Relaxed structures from a DFT study of CH3NC(CH2)NCH3 adsorbed on Si-terminated CoSi2(111) precovered with 5.4 Cl per nm²

They can include metastable forms and reference structures, such as a clean host or a free molecule. Learned potentials proposed many of the starting structures, and made any amorphous part.

A slab (C4Cl6Co36H8N2Si72), relaxed in rev-vdW-DF2 with the first 54 atoms held:
128
Lattice="11.3475 0 0 -5.6737 9.8272 0 0 0 27.5" pbc="T T F"
Si 0 2.184 6
Si 3.783 2.184 6
Si 7.565 2.184 6
Si -1.891 5.46 6
Si 1.891 5.46 6
Si 5.674 5.46 6
Si -3.782 8.735 6
Si 0 8.735 6
Si 3.783 8.735 6
Co 1.891 1.092 6.772
Co 5.674 1.092 6.772
Co 9.456 1.092 6.772
Co 0 4.368 6.772
Co 3.783 4.368 6.772
Co 7.565 4.368 6.772
Co -1.891 7.643 6.772
Co 1.891 7.643 6.772
Co 5.674 7.643 6.772
Si 0 0 7.544
Si 3.783 0 7.544
Si 7.565 0 7.544
Si -1.891 3.276 7.544
Si 1.891 3.276 7.544
Si 5.674 3.276 7.544
Si -3.783 6.552 7.544
Si 0 6.552 7.544
Si 3.783 6.552 7.544
Si 1.891 1.092 9.088
Si 5.674 1.092 9.088
Si 9.456 1.092 9.088
Si 0 4.368 9.088
Si 3.783 4.368 9.088
Si 7.565 4.368 9.088
Si -1.891 7.643 9.088
Si 1.891 7.643 9.088
Si 5.674 7.643 9.088
Co 0 0 9.861
Co 3.783 0 9.861
Co 7.565 0 9.861
Co -1.891 3.276 9.861
Co 1.891 3.276 9.861
Co 5.674 3.276 9.861
Co -3.783 6.552 9.861
Co 0 6.552 9.861
Co 3.783 6.552 9.861
Si 0 2.184 10.633
Si 3.783 2.184 10.633
Si 7.565 2.184 10.633
Si -1.891 5.46 10.633
Si 1.891 5.46 10.633
Si 5.674 5.46 10.633
Si -3.782 8.735 10.633
Si 0 8.735 10.633
Si 3.783 8.735 10.633
Si 1.885 3.254 12.137
Si 5.67 3.255 12.134
Si 9.454 3.253 12.135
Si -0.004 6.528 12.138
Si 3.78 6.532 12.141
Si 7.563 6.529 12.14
Si -1.895 9.802 12.138
Si 1.889 9.801 12.136
Si 5.675 9.808 12.142
Co -0.014 2.164 13.032
Co 3.763 2.156 13.009
Co 7.546 2.155 13.006
Co -1.902 5.43 13.029
Co 1.868 5.43 13.029
Co 5.66 5.432 13.025
Co -3.796 8.707 13.024
Co -0.015 8.704 13.018
Co 3.771 8.714 13.016
Si 1.889 1.073 13.548
Si 5.668 1.074 13.533
Si 9.453 1.076 13.543
Si 7.56 4.349 13.539
Si 3.781 4.35 13.535
Si -1.895 7.627 13.549
Si 1.895 7.631 13.549
Si -0.003 4.351 13.557
Si 5.67 7.628 13.554
Si 0.738 2.581 15.276
Si 4.524 2.58 15.262
Si 8.273 2.575 15.261
Si -1.164 5.865 15.263
Si 2.634 5.857 15.264
Si 6.41 5.863 15.308
Si -3.057 9.136 15.308
Si 4.508 9.135 15.312
Si 0.728 9.152 15.276
Co 2.646 1.502 15.619
Co 6.413 1.501 15.614
Co 10.188 1.514 15.627
Co 4.535 4.772 15.613
Co 8.313 4.762 15.617
Co -1.142 8.061 15.623
Co 2.622 8.055 15.64
Co 6.415 8.051 15.633
Co 0.757 4.783 15.711
Si 0.742 0.425 16.615
Si 4.532 0.42 16.618
Si 8.304 0.423 16.616
Si -1.172 3.679 16.595
Si 2.687 3.664 16.606
Si 6.421 3.685 16.617
Si -3.024 6.955 16.618
Si 0.746 6.975 16.592
Si 4.522 6.957 16.618
C 0.714 4.778 17.841
N -0.518 4.063 18.139
N 0.71 6.21 18.13
C 1.991 4.046 18.323
Cl 0.707 0.441 18.701
Cl 4.485 0.396 18.701
Cl 8.27 0.389 18.705
Cl 6.388 3.659 18.701
Cl -3.026 6.905 18.701
Cl 4.456 6.923 18.703
H 1.77 3.13 18.89
H 2.663 4.696 18.902
H -1.665 2.924 19.465
C -0.933 3.743 19.497
C 0.682 6.717 19.493
H 0.995 7.77 19.489
H -0.327 6.657 19.932
H -1.4 4.609 19.993
H -0.072 3.408 20.098
H 1.385 6.151 20.128

A slab (C4Cl6Co36H8N2Si72), relaxed in rev-vdW-DF2 with the first 54 atoms held:
128
Lattice="11.3475 0 0 -5.6737 9.8272 0 0 0 27.5" pbc="T T F"
Si 0 2.184 6
Si 3.783 2.184 6
Si 7.565 2.184 6
Si -1.891 5.46 6
Si 1.891 5.46 6
Si 5.674 5.46 6
Si -3.782 8.735 6
Si 0 8.735 6
Si 3.783 8.735 6
Co 1.891 1.092 6.772
Co 5.674 1.092 6.772
Co 9.456 1.092 6.772
Co 0 4.368 6.772
Co 3.783 4.368 6.772
Co 7.565 4.368 6.772
Co -1.891 7.643 6.772
Co 1.891 7.643 6.772
Co 5.674 7.643 6.772
Si 0 0 7.544
Si 3.783 0 7.544
Si 7.565 0 7.544
Si -1.891 3.276 7.544
Si 1.891 3.276 7.544
Si 5.674 3.276 7.544
Si -3.783 6.552 7.544
Si 0 6.552 7.544
Si 3.783 6.552 7.544
Si 1.891 1.092 9.088
Si 5.674 1.092 9.088
Si 9.456 1.092 9.088
Si 0 4.368 9.088
Si 3.783 4.368 9.088
Si 7.565 4.368 9.088
Si -1.891 7.643 9.088
Si 1.891 7.643 9.088
Si 5.674 7.643 9.088
Co 0 0 9.861
Co 3.783 0 9.861
Co 7.565 0 9.861
Co -1.891 3.276 9.861
Co 1.891 3.276 9.861
Co 5.674 3.276 9.861
Co -3.783 6.552 9.861
Co 0 6.552 9.861
Co 3.783 6.552 9.861
Si 0 2.184 10.633
Si 3.783 2.184 10.633
Si 7.565 2.184 10.633
Si -1.891 5.46 10.633
Si 1.891 5.46 10.633
Si 5.674 5.46 10.633
Si -3.782 8.735 10.633
Si 0 8.735 10.633
Si 3.783 8.735 10.633
Si 0.017 0.006 12.136
Si 3.793 0.001 12.124
Si 7.588 0.006 12.131
Si -1.868 3.303 12.15
Si 1.897 3.305 12.141
Si 5.7 3.31 12.137
Si -3.753 6.557 12.149
Si 0.005 6.555 12.146
Si 3.8 6.561 12.142
Co 0.015 2.213 13.015
Co 3.793 2.222 12.977
Co 7.589 2.218 13.002
Co 1.895 5.486 13.027
Co 5.698 5.489 13.027
Co -3.761 8.757 13.018
Co 0.006 8.756 13.009
Co 3.799 8.76 13.018
Co -1.875 5.472 13.071
Si 1.898 1.107 13.508
Si 5.69 1.116 13.462
Si 9.475 1.104 13.533
Si 3.795 4.387 13.545
Si 1.901 7.656 13.533
Si 5.692 7.656 13.547
Si 0.012 4.366 13.612
Si 7.579 4.368 13.6
Si -1.882 7.644 13.58
Si 3.802 1.367 15.175
Si 0.014 1.375 15.299
Si 7.591 1.354 15.257
Si 1.918 4.626 15.312
Si 5.693 4.633 15.31
Si -3.769 7.919 15.307
Si 0.022 7.885 15.276
Si 3.798 7.912 15.284
Si -1.871 4.636 15.375
Co 5.698 0.228 15.484
Co 1.904 0.264 15.574
Co 9.475 0.253 15.609
Co 3.813 3.529 15.617
Co 1.909 6.795 15.605
Co 5.691 6.801 15.626
Co 0.044 3.525 15.734
Co 7.562 3.505 15.709
Co -1.881 6.831 15.713
Si 5.651 2.294 16.589
Si 3.791 5.725 16.595
Si 1.884 8.994 16.575
Si 5.684 8.992 16.586
Si -1.817 9.079 16.57
Si 2.014 2.372 16.684
Si 9.461 2.404 16.657
Si 0.034 5.728 16.666
Si 7.558 5.71 16.653
N -1.855 9.748 18.205
N 5.064 1.989 18.271
C 3.885 1.298 18.446
C 2.655 2.013 18.693
Cl 9.481 2.436 18.747
Cl 7.517 5.735 18.747
Cl 3.649 5.942 18.675
Cl 1.773 9.126 18.651
Cl 5.661 9.084 18.677
Cl 0.027 5.784 18.753
H 5.105 4.019 19.023
H -2.434 7.905 19.03
H 1.82 1.438 19.11
H 2.739 3.025 19.11
C 5.407 3.001 19.292
H 6.5 2.975 19.411
C -2.254 8.933 19.367
H -3.17 9.305 19.845
H -1.43 8.922 20.099
H 4.943 2.725 20.249

A slab (Cl6Co36Si72), relaxed in rev-vdW-DF2 with the first 54 atoms held:
114
Lattice="11.3475 0 0 -5.6737 9.8272 0 0 0 27.5" pbc="T T F"
Si 0 2.184 6
Si 3.783 2.184 6
Si 7.565 2.184 6
Si -1.891 5.46 6
Si 1.891 5.46 6
Si 5.674 5.46 6
Si -3.782 8.735 6
Si 0 8.735 6
Si 3.783 8.735 6
Co 1.891 1.092 6.772
Co 5.674 1.092 6.772
Co 9.456 1.092 6.772
Co 0 4.368 6.772
Co 3.783 4.368 6.772
Co 7.565 4.368 6.772
Co -1.891 7.643 6.772
Co 1.891 7.643 6.772
Co 5.674 7.643 6.772
Si 0 0 7.544
Si 3.783 0 7.544
Si 7.565 0 7.544
Si -1.891 3.276 7.544
Si 1.891 3.276 7.544
Si 5.674 3.276 7.544
Si -3.783 6.552 7.544
Si 0 6.552 7.544
Si 3.783 6.552 7.544
Si 1.891 1.092 9.088
Si 5.674 1.092 9.088
Si 9.456 1.092 9.088
Si 0 4.368 9.088
Si 3.783 4.368 9.088
Si 7.565 4.368 9.088
Si -1.891 7.643 9.088
Si 1.891 7.643 9.088
Si 5.674 7.643 9.088
Co 0 0 9.861
Co 3.783 0 9.861
Co 7.565 0 9.861
Co -1.891 3.276 9.861
Co 1.891 3.276 9.861
Co 5.674 3.276 9.861
Co -3.783 6.552 9.861
Co 0 6.552 9.861
Co 3.783 6.552 9.861
Si 0 2.184 10.633
Si 3.783 2.184 10.633
Si 7.565 2.184 10.633
Si -1.891 5.46 10.633
Si 1.891 5.46 10.633
Si 5.674 5.46 10.633
Si -3.782 8.735 10.633
Si 0 8.735 10.633
Si 3.783 8.735 10.633
Si 5.667 3.254 12.137
Si 3.804 6.548 12.13
Si 7.568 6.521 12.149
Si -1.917 9.793 12.142
Si 1.884 9.806 12.137
Si 5.663 9.818 12.15
Si 1.866 3.245 12.157
Si 9.456 3.257 12.155
Si -0.021 6.515 12.156
Co 1.891 5.44 12.895
Co 3.743 2.144 12.99
Co 7.532 2.15 13.02
Co 5.657 5.425 13.018
Co -3.813 8.701 13.033
Co -0.038 8.694 12.989
Co 3.756 8.714 13.019
Co -0.025 2.182 13.052
Co -1.89 5.416 13.054
Si 5.647 1.062 13.513
Si 3.765 4.349 13.509
Si 1.878 7.613 13.51
Si 1.872 1.065 13.572
Si 9.442 1.071 13.558
Si 7.553 4.346 13.558
Si -1.912 7.621 13.574
Si 5.655 7.62 13.551
Si 0.061 4.388 13.664
Si 4.436 2.529 15.242
Si 2.447 5.761 15.184
Si 0.643 9.097 15.244
Si 0.636 2.529 15.303
Si 8.198 2.532 15.277
Si -1.26 5.811 15.305
Si 6.298 5.808 15.309
Si -3.136 9.092 15.322
Si 4.411 9.076 15.31
Co 6.333 1.452 15.608
Co 4.398 4.727 15.634
Co 2.527 7.966 15.634
Co 10.102 1.448 15.686
Co 2.558 1.469 15.69
Co 8.21 4.722 15.687
Co -1.219 8.005 15.692
Co 6.329 8.004 15.65
Co 0.611 4.702 15.959
Si 2.556 3.626 16.541
Si 0.65 6.924 16.544
Si 0.65 0.347 16.634
Si 8.197 0.345 16.61
Si 4.458 0.372 16.617
Si -1.305 3.597 16.567
Si 6.305 3.626 16.609
Si -3.142 6.917 16.636
Si 4.414 6.899 16.602
Cl 4.405 0.338 18.688
Cl 8.152 0.285 18.68
Cl 0.614 0.368 18.705
Cl 6.236 3.601 18.679
Cl 4.343 6.847 18.674
Cl -3.141 6.868 18.707
